Relaxed structures: P-4m2 InGaSb2(112) [zincblende (110)] on Fddd Sc2S3(001)

2 cells of InGaSb2(112) on 3 of Sc2S3(001), with [1-10] along [110]; the film is strained by +1.5% and +0.6% in the plane and −0.7% along its normal. The learned potential PET-MAD placed the film on the substrate, for up to three pairs of terminations. DFT then relaxed up to 6 Å on each side of the interface, with the rest of the substrate held and the rest of the film rigid, and the same atoms of each slab alone.

The strained slab of P-4m2 InGaSb2(112) [zincblende (110)] alone (20 Ga, 20 In and 40 Sb atoms), relaxed in r2SCAN+rVV10:
80
Lattice="6.3706 0 0 -0.1016 18.0543 0 0 0 34.56" pbc="T T F"
Sb 1.089 1.222 6.951
Sb 1.038 10.249 6.951
Sb 0.832 5.988 7.106
Sb 0.781 15.015 7.106
In 2.233 3.652 7.795
In 2.183 12.678 7.795
Ga 2.253 8.088 7.862
Ga 2.203 17.115 7.862
In 5.959 1.371 9.367
In 5.908 10.398 9.367
Ga 5.927 5.871 9.458
Sb 4.343 8.046 9.46
Ga 5.876 14.898 9.458
Sb 4.293 17.073 9.46
Sb 4.354 3.7 9.604
Sb 4.303 12.727 9.604
Sb 1.136 5.82 11.644
Sb 1.085 14.847 11.644
Ga 2.722 3.633 11.74
In 2.682 8.181 11.737
Ga 2.671 12.659 11.74
In 2.631 17.209 11.737
Sb 1.121 1.471 11.764
Sb 1.07 10.498 11.764
Ga 5.932 1.405 13.944
Sb 4.333 3.573 13.872
In 5.89 5.919 13.945
Ga 5.881 10.432 13.944
Sb 4.282 12.601 13.872
In 5.839 14.946 13.945
Sb 4.305 8.254 14.016
Sb 4.254 17.281 14.016
Sb 1.16 1.353 16.097
Sb 1.109 10.38 16.097
In 2.717 3.699 16.17
Sb 1.132 6.034 16.241
Ga 2.709 8.212 16.169
In 2.666 12.726 16.17
Sb 1.082 15.061 16.241
Ga 2.658 17.239 16.169
Sb 4.307 8.16 18.323
Sb 4.256 17.187 18.323
In 5.915 1.479 18.395
Ga 5.906 5.991 18.394
In 5.864 10.506 18.395
Ga 5.856 15.018 18.394
Sb 4.33 3.814 18.467
Sb 4.279 12.841 18.467
Sb 1.134 5.94 20.548
Sb 1.083 14.967 20.548
Ga 2.734 3.771 20.619
In 2.691 8.285 20.62
Ga 2.683 12.798 20.619
In 2.64 17.313 20.62
Sb 1.157 1.593 20.692
Sb 1.107 10.621 20.692
Ga 5.931 1.551 22.845
Sb 4.332 3.719 22.773
In 5.889 6.065 22.846
Ga 5.881 10.578 22.845
Sb 4.281 12.746 22.773
In 5.838 15.092 22.846
Sb 4.304 8.4 22.917
Sb 4.254 17.427 22.917
Sb 1.204 1.484 24.97
Sb 1.153 10.511 24.97
Sb 1.189 6.152 25.111
Ga 2.739 8.341 25.112
Sb 1.138 15.179 25.111
Ga 2.688 17.368 25.112
In 2.795 3.821 25.167
In 2.744 12.849 25.167
Ga 5.463 6.116 26.704
Ga 5.412 15.144 26.704
In 5.449 1.545 26.776
In 5.398 10.572 26.776
Sb 4.03 8.211 27.453
Sb 3.979 17.238 27.453
Sb 4.256 3.951 27.609
Sb 4.205 12.978 27.609
